Relaxed point defects in Zn2TiO4 (Pnma)

Each is one defect in a periodic cell, named by the atoms that it adds and removes. Nearby atoms may have rearranged, and its site needn't be the most stable one. Unless it was free, the lattice is the bulk crystal's, which may come from another functional.

One interstitial H atom (HO64Ti16Zn32, charge -1), relaxed in r2SCAN:
113
Lattice="0 -6.608 -10.4773 0 6.608 -10.4773 10.9592 -6.608 0" pbc="T T T"
O 7.326 -3.547 -19.43
Zn 3.682 -3.328 -19.173
Zn 7.184 -3.274 -17.457
O 3.58 -3.089 -17.266
O 6.296 -1.555 -17.238
O 3.698 -0.304 -17.15
O 0.826 -1.655 -16.937
O 9.148 -6.841 -16.85
O 6.732 -5.045 -16.758
O 9.082 -3.047 -16.837
Zn 1.795 -3.299 -16.531
Ti 4.635 -1.809 -16.474
Zn 1.881 -0.053 -16.518
H 5.537 -3.284 -15.743
Ti 6.331 -4.793 -14.969
Zn 9.076 -6.551 -14.91
Zn 9.176 -3.307 -14.9
O 4.237 -1.581 -14.679
O 1.856 -3.545 -14.59
O 1.825 0.234 -14.578
O 10.143 -4.954 -14.499
O 7.255 -6.305 -14.284
O 4.645 -5.015 -14.246
O 7.399 -3.533 -14.157
O 9.745 -8.232 -14.077
O 9.814 -1.634 -14.077
Zn 3.67 -6.626 -13.904
Ti 0.945 -4.964 -13.928
Zn 3.741 -3.321 -13.947
Zn 3.669 0.067 -13.889
Ti 0.918 1.662 -13.941
Zn 7.231 -6.572 -12.376
Ti 10.001 -8.241 -12.266
Zn 7.284 -3.274 -12.257
Ti 10.041 -1.639 -12.259
Zn 7.285 -0.008 -12.263
O 1.181 -4.961 -12.109
O 1.151 1.659 -12.117
O 3.63 -6.843 -11.963
O 3.635 -3.059 -11.985
O 6.302 -8.235 -11.87
O 3.634 -0.18 -11.94
O 6.301 -1.634 -11.837
O 0.799 -1.64 -11.726
O 0.828 4.966 -11.71
O 9.119 -9.677 -11.579
O 9.084 -6.806 -11.634
O 9.138 -3.065 -11.588
O 9.14 -0.202 -11.606
O 6.642 -4.937 -11.448
O 6.671 1.665 -11.44
Ti 4.553 -8.265 -11.32
Zn 1.81 -6.618 -11.262
Zn 1.795 -3.275 -11.314
Ti 4.54 -1.633 -11.324
Zn 1.778 -0.008 -11.298
Zn 1.795 3.319 -11.301
Zn 9.157 -6.586 -9.698
Zn 9.172 -3.312 -9.652
Zn 9.194 0.015 -9.66
Zn 9.161 -9.932 -9.633
Ti 6.41 -4.937 -9.641
Ti 6.429 1.636 -9.621
O 4.31 -8.271 -9.514
O 4.296 -1.658 -9.506
O 1.843 -3.528 -9.369
O 1.827 0.208 -9.352
O 1.83 3.071 -9.366
O 1.882 -6.399 -9.326
O 10.165 -11.565 -9.23
O 10.14 -4.957 -9.246
O 4.664 -4.973 -9.08
O 4.665 1.639 -9.116
O 7.339 -6.353 -9.001
O 7.324 -3.501 -8.986
O 7.337 0.178 -9.017
O 9.777 -8.243 -8.844
O 9.818 -1.653 -8.837
Ti 0.962 -4.969 -8.689
Zn 3.687 -3.334 -8.689
Zn 3.68 0.016 -8.686
Ti 0.927 1.645 -8.696
Zn 3.734 -6.635 -8.58
Zn 7.295 -6.566 -7.061
Zn 7.307 -0.077 -7.07
Ti 10.006 -8.245 -7.024
Zn 7.292 -3.284 -7.046
Ti 10.049 -1.662 -7.013
O 1.214 -4.982 -6.877
O 1.151 1.638 -6.878
O 3.636 -3.085 -6.747
O 3.622 -0.226 -6.745
O 6.288 -1.677 -6.633
O 0.803 -1.669 -6.49
O 9.139 -6.788 -6.364
O 9.133 -3.096 -6.358
O 6.671 -4.927 -6.199
Zn 1.794 -3.299 -6.065
Ti 4.541 -1.653 -6.088
Zn 1.778 -0.029 -6.057
Zn 9.176 -6.578 -4.419
Ti 6.42 -4.949 -4.387
Zn 9.164 -3.306 -4.413
O 4.291 -1.668 -4.276
O 1.83 -3.511 -4.121
O 1.82 0.193 -4.114
O 10.148 -4.938 -3.982
O 4.672 -4.93 -3.846
O 7.333 -6.38 -3.73
O 7.324 -3.519 -3.725
Zn 3.67 -3.318 -3.437
Zn 7.277 -3.269 -1.783
O 3.64 -3.094 -1.498

One interstitial H atom (HO64Ti16Zn32, atomic moments summing to 0.6 μB), loosely relaxed in r2SCAN:
113
Lattice="0 -6.608 -10.4773 0 6.608 -10.4773 10.9592 -6.608 0" pbc="T T T"
O 7.317 -3.53 -19.465
Zn 3.68 -3.329 -19.165
Zn 7.254 -3.283 -17.525
O 3.639 -3.098 -17.222
O 6.292 -1.616 -17.165
O 3.648 -0.244 -17.202
O 0.825 -1.654 -16.957
O 9.123 -6.829 -16.844
O 9.104 -3.075 -16.847
O 6.664 -4.977 -16.717
Zn 1.794 -3.294 -16.54
Ti 4.556 -1.681 -16.545
Zn 1.808 -0.021 -16.533
H 5.942 -2.915 -15.308
Zn 9.145 -6.587 -14.905
Ti 6.388 -4.938 -14.905
Zn 9.198 -3.316 -14.913
O 4.237 -1.622 -14.728
O 1.83 -3.535 -14.6
O 1.83 0.226 -14.594
O 10.139 -4.961 -14.482
O 4.646 -4.981 -14.331
O 7.301 -6.368 -14.239
O 7.376 -3.552 -14.182
O 9.771 -8.254 -14.079
O 9.791 -1.648 -14.075
Zn 3.669 -6.612 -13.908
Ti 0.925 -4.965 -13.937
Zn 3.677 -3.331 -13.927
Zn 3.666 0.048 -13.897
Ti 0.928 1.658 -13.938
Ti 10.021 -8.255 -12.264
Zn 7.265 -6.613 -12.302
Ti 10.035 -1.649 -12.257
Zn 7.277 -0.017 -12.282
Zn 7.286 -3.279 -12.248
O 1.174 -4.961 -12.121
O 1.171 1.653 -12.122
O 3.638 -6.831 -11.968
O 3.638 -3.082 -11.985
O 3.637 -0.208 -11.961
O 6.298 -8.252 -11.864
O 6.295 -1.649 -11.857
O 0.815 -1.651 -11.726
O 0.825 4.958 -11.718
O 9.12 -9.688 -11.601
O 9.112 -6.82 -11.618
O 9.133 -3.081 -11.59
O 9.123 -0.218 -11.604
O 6.649 -4.95 -11.456
O 6.659 1.654 -11.462
Ti 4.547 -8.264 -11.318
Zn 1.798 -6.622 -11.285
Zn 1.794 -3.29 -11.306
Ti 4.539 -1.65 -11.32
Zn 1.787 -0.014 -11.295
Zn 1.798 3.317 -11.3
Zn 9.162 -9.928 -9.661
Zn 9.162 -6.589 -9.68
Zn 9.168 0.016 -9.663
Ti 6.408 -4.948 -9.642
Zn 9.164 -3.314 -9.647
Ti 6.413 1.646 -9.648
O 4.303 -8.267 -9.503
O 4.295 -1.658 -9.506
O 1.836 -3.527 -9.365
O 1.832 0.217 -9.355
O 1.833 3.082 -9.359
O 1.844 -6.394 -9.345
O 10.141 -11.564 -9.235
O 10.135 -4.956 -9.237
O 4.659 -4.964 -9.097
O 4.66 1.646 -9.112
O 7.321 -6.38 -9.001
O 7.314 -3.516 -8.983
O 7.319 0.209 -8.997
O 9.778 -8.254 -8.844
O 9.788 -1.648 -8.832
Zn 3.691 -6.603 -8.659
Ti 0.935 -4.959 -8.699
Zn 3.68 -3.33 -8.684
Zn 3.68 0.016 -8.683
Ti 0.926 1.65 -8.7
Zn 7.286 -6.596 -7.063
Zn 7.283 -0.034 -7.058
Ti 10.021 -8.254 -7.028
Zn 7.279 -3.28 -7.04
Ti 10.033 -1.653 -7.017
O 1.183 -4.961 -6.883
O 1.17 1.648 -6.884
O 3.638 -3.088 -6.743
O 3.636 -0.221 -6.742
O 6.294 -1.654 -6.62
O 0.813 -1.657 -6.487
O 9.122 -6.819 -6.367
O 9.125 -3.088 -6.363
O 6.659 -4.946 -6.216
Zn 1.795 -3.291 -6.064
Ti 4.541 -1.655 -6.084
Zn 1.791 -0.019 -6.062
Zn 9.161 -6.593 -4.424
Ti 6.413 -4.955 -4.402
Zn 9.161 -3.318 -4.421
O 4.297 -1.658 -4.269
O 1.832 -3.517 -4.12
O 1.828 0.208 -4.119
O 10.133 -4.955 -3.995
O 4.662 -4.948 -3.862
O 7.313 -6.396 -3.748
O 7.318 -3.524 -3.742
Zn 3.677 -3.321 -3.442
Zn 7.275 -3.279 -1.801
O 3.642 -3.089 -1.5

One interstitial H atom (HO160Ti40Zn80, charge +1), relaxed in r2SCAN:
281
Lattice="-10.9592 -6.608 10.4773 10.9592 -6.608 10.4773 0 6.608 15.716" pbc="T T T"
Ti -0.936 -1.645 3.461
O 0.842 -1.626 3.926
O -1.834 -0.211 4.112
Zn 1.807 -0.014 4.463
Zn -1.792 -3.322 6.059
Zn -1.804 0.02 6.064
O 1.83 -3.501 6.355
O 1.839 0.217 6.377
O -0.816 1.652 6.474
O -3.636 -3.516 6.729
O -1.171 -1.649 6.87
Zn 3.674 -3.321 7.049
Ti 0.926 1.653 7.033
Zn -3.676 -3.28 8.669
Ti -0.933 -1.648 8.691
O 1.178 -4.949 8.827
O 1.171 1.656 8.846
O 3.638 -3.081 8.985
O 3.641 -0.213 8.994
O -4.67 -1.657 9.105
O 0.816 -1.647 9.232
O -1.837 -3.082 9.353
O -1.84 -0.219 9.353
O -4.287 -4.957 9.494
O 6.661 -4.954 9.508
Ti 4.547 -1.651 9.645
Zn 1.791 -3.283 9.659
Zn 1.794 -0.017 9.666
Zn -1.793 -6.594 11.297
Zn 9.116 -6.596 11.282
Ti -4.537 -4.953 11.302
Ti 6.404 -4.956 11.32
Zn -1.79 -3.316 11.296
Zn -1.8 0.018 11.296
O 4.3 -1.654 11.459
O -9.184 -6.635 11.615
O 1.833 -6.384 11.593
O 1.83 -3.517 11.599
O 1.837 0.225 11.605
O -0.828 -4.955 11.722
O -0.82 1.653 11.723
O -6.314 -4.973 11.819
O 4.654 -4.953 11.851
O -3.651 -6.389 11.968
O 7.31 -6.393 11.986
O -3.645 -3.523 11.971
O 7.312 -3.527 11.983
O -3.645 0.217 11.978
O -1.184 -1.649 12.124
Zn -7.118 -6.625 12.317
Zn 3.676 -6.591 12.274
Ti -10.076 -5.006 12.283
Ti 0.927 -4.953 12.255
Zn -7.255 -3.335 12.292
Zn 3.672 -3.319 12.282
Zn 3.685 0.017 12.278
Ti 0.93 1.656 12.26
Ti -0.934 -8.259 13.937
Zn -3.674 -6.619 13.916
Zn 7.264 -6.621 13.93
Zn -3.68 -3.286 13.917
Zn 7.27 -3.285 13.926
Ti -0.937 -1.648 13.94
Zn -3.688 -0.016 13.92
O -9.805 -4.963 14.063
O 1.175 -4.955 14.07
O 1.175 1.657 14.08
O -7.327 -6.82 14.223
O 3.641 -6.822 14.215
O -7.336 -3.104 14.215
O 3.637 -3.082 14.221
O 3.641 -0.213 14.219
O -4.67 -8.253 14.33
O 6.303 -8.26 14.346
O -4.672 -1.655 14.33
O 6.297 -1.651 14.345
O 0.817 -8.257 14.473
O 0.815 -1.648 14.478
O 0.811 4.947 14.512
O -1.839 -6.825 14.597
O -1.841 -3.084 14.595
O 9.125 -3.092 14.589
O -1.842 -0.214 14.597
O -1.847 3.536 14.604
O -4.31 -4.956 14.732
O 6.659 -4.953 14.748
O -4.3 1.654 14.746
Ti -6.41 -8.259 14.894
Ti 4.545 -8.256 14.872
Zn 1.795 -6.621 14.894
Zn -9.167 -3.274 14.915
Zn 1.79 -3.287 14.895
Ti -6.421 -1.661 14.87
Ti 4.542 -1.649 14.876
Zn 1.796 -0.019 14.891
Zn 1.81 3.302 14.899
Zn -1.803 -9.926 16.532
Zn -1.795 -6.59 16.539
Zn -1.792 -3.318 16.538
Zn 9.159 -3.32 16.535
Zn -1.791 0.026 16.536
Zn -1.79 3.301 16.544
Ti -4.547 -4.956 16.551
Ti 6.411 -4.955 16.564
Ti -4.538 1.666 16.561
O -6.665 -8.254 16.701
O 4.299 -8.253 16.687
O -6.668 -1.654 16.683
O 4.292 -1.65 16.691
O 1.835 -10.126 16.836
O 1.836 -6.39 16.837
O -9.126 -3.531 16.84
O 1.834 -3.519 16.836
O 1.852 0.278 16.826
O 1.824 3.174 16.861
O -0.821 -4.956 16.96
O -0.811 1.669 16.962
O -6.302 -4.955 17.085
O 4.659 -4.953 17.097
O 4.661 1.65 17.086
H 1.399 5.704 17.078
O -3.648 -10.126 17.208
O -3.644 -6.391 17.21
O 7.314 -6.393 17.217
O -3.641 -3.524 17.209
O 7.319 -3.523 17.219
O -3.635 0.232 17.214
O -3.628 3.105 17.216
O -1.114 4.988 17.345
O -1.179 -8.263 17.365
O -1.178 -1.645 17.355
Zn 3.689 -9.919 17.504
Zn -7.27 -6.582 17.539
Zn 3.681 -6.587 17.512
Ti 0.932 -4.955 17.494
Zn -7.276 -3.322 17.517
Zn 3.678 -3.319 17.516
Zn -7.272 0.021 17.511
Zn 3.686 0.014 17.519
Ti 0.939 1.694 17.493
Zn 3.697 3.264 17.526
Zn -3.691 -9.895 19.148
Ti -0.935 -8.267 19.179
Zn -3.686 -6.626 19.153
Zn 7.269 -6.626 19.16
Zn -3.679 -3.288 19.152
Zn 7.273 -3.286 19.161
Ti -0.933 -1.648 19.171
Zn -3.68 -0.019 19.152
Zn 7.269 -0.016 19.156
Zn -3.689 3.321 19.158
O 1.16 -11.573 19.314
O 1.177 -4.956 19.31
O 1.178 1.67 19.306
O 3.636 -9.709 19.45
O 3.635 -6.838 19.453
O -7.323 -3.087 19.455
O 3.637 -3.08 19.456
O -7.317 -0.219 19.454
O 3.639 -0.21 19.457
O 3.643 3.535 19.461
O -4.661 -8.26 19.581
O -4.662 -1.653 19.568
O 6.296 -1.65 19.58
O 0.815 -8.271 19.738
O 0.82 -1.644 19.706
O -1.839 -9.709 19.827
O -1.841 -6.838 19.836
O -1.836 -3.083 19.829
O 9.122 -3.084 19.834
O -1.837 -0.215 19.83
O -1.83 3.526 19.825
O -4.298 -4.957 19.975
O 6.659 -4.957 19.983
O -4.294 1.652 19.975
O 6.653 1.657 19.976
Zn 1.794 -9.896 20.105
Ti 4.535 -8.27 20.111
Zn 1.792 -6.62 20.133
Zn -9.166 -3.281 20.142
Zn 1.791 -3.283 20.13
Ti -6.412 -1.654 20.107
Ti 4.542 -1.648 20.113
Zn 1.793 -0.009 20.128
Zn 1.795 3.331 20.139
Zn -1.828 -9.907 21.761
Zn -1.795 -6.589 21.777
Ti -4.544 -4.959 21.791
Ti 6.413 -4.956 21.798
Zn -1.792 -3.32 21.77
Zn 9.163 -3.322 21.773
Zn -1.793 0.014 21.772
Ti -4.539 1.657 21.788
Ti 6.407 1.654 21.791
O 4.264 -8.282 21.926
O -6.655 -1.654 21.926
O 4.298 -1.65 21.928
O 1.881 -10.328 22.032
O 1.836 -6.399 22.075
O -9.126 -3.514 22.084
O 1.838 -3.526 22.07
O 1.84 0.234 22.069
O -0.833 -11.558 22.226
O -0.818 -4.957 22.196
O -0.819 1.653 22.191
O -6.297 -4.958 22.328
O 4.66 -4.959 22.33
O -6.294 1.666 22.319
O 4.656 1.659 22.329
O -3.64 -3.524 22.445
O -3.642 0.219 22.445
O -3.639 -6.393 22.453
O 7.321 -3.522 22.456
O 7.316 0.223 22.451
O -1.174 -8.267 22.594
O -1.179 -1.652 22.598
O 9.78 -1.649 22.607
Zn 3.684 -6.591 22.748
Ti 0.935 -4.959 22.729
Zn -7.273 -3.327 22.737
Zn -7.247 0.027 22.72
Ti 0.933 1.662 22.729
Zn 3.682 -3.32 22.75
Zn 3.683 0.018 22.751
Ti -0.939 -8.26 24.414
Zn -3.69 -6.624 24.395
Zn -3.667 -3.294 24.383
Zn 7.265 -3.287 24.395
Ti -0.93 -1.654 24.413
Ti 10.017 -1.649 24.418
Zn -3.669 -0.019 24.381
Zn 7.261 -0.014 24.389
O 1.18 -4.956 24.545
O 3.636 -6.84 24.687
O -7.318 -3.074 24.683
O 3.64 -3.083 24.692
O -7.285 -0.202 24.679
O 3.641 -0.214 24.692
O -4.654 -1.656 24.81
O 6.299 -1.649 24.822
O 0.819 -8.266 24.935
O 0.821 -1.65 24.948
O -1.843 -6.83 25.073
O -1.832 -3.089 25.072
O -1.836 -0.221 25.073
O 9.119 -0.206 25.068
O -4.299 -4.952 25.217
Zn -9.141 -0.04 25.2
Ti -6.4 -1.656 25.338
Zn 1.792 -6.621 25.369
Zn 1.794 -3.287 25.371
Ti 4.542 -1.649 25.351
Zn 1.794 -0.011 25.368
Zn -1.794 -6.591 27.017
Ti -4.542 -4.955 27.031
Zn -1.792 -3.323 27.013
O -6.661 -1.669 27.158
O 4.297 -1.649 27.166
O 1.841 -6.392 27.31
O 1.838 -3.526 27.313
O -0.816 -4.958 27.437
O 4.668 -4.952 27.572
O -3.639 -6.387 27.691
O -3.644 -3.518 27.687
O -1.176 -8.263 27.833
O -1.184 -1.653 27.838
Ti 0.936 -4.959 27.973
Zn 3.683 -3.319 27.989
Zn -3.681 -3.286 29.628
Ti -0.935 -8.259 29.65
O 1.181 -4.958 29.793
O 3.641 -3.082 29.932
O 0.814 -8.258 30.196
O -1.842 -6.826 30.308
O -1.841 -3.084 30.31
Zn 1.798 -6.627 30.61
Zn 1.794 -3.282 30.603
Zn -1.804 -6.592 32.245
O 1.843 -6.389 32.564
O -0.818 -4.956 32.665
Ti 0.929 -4.951 33.196
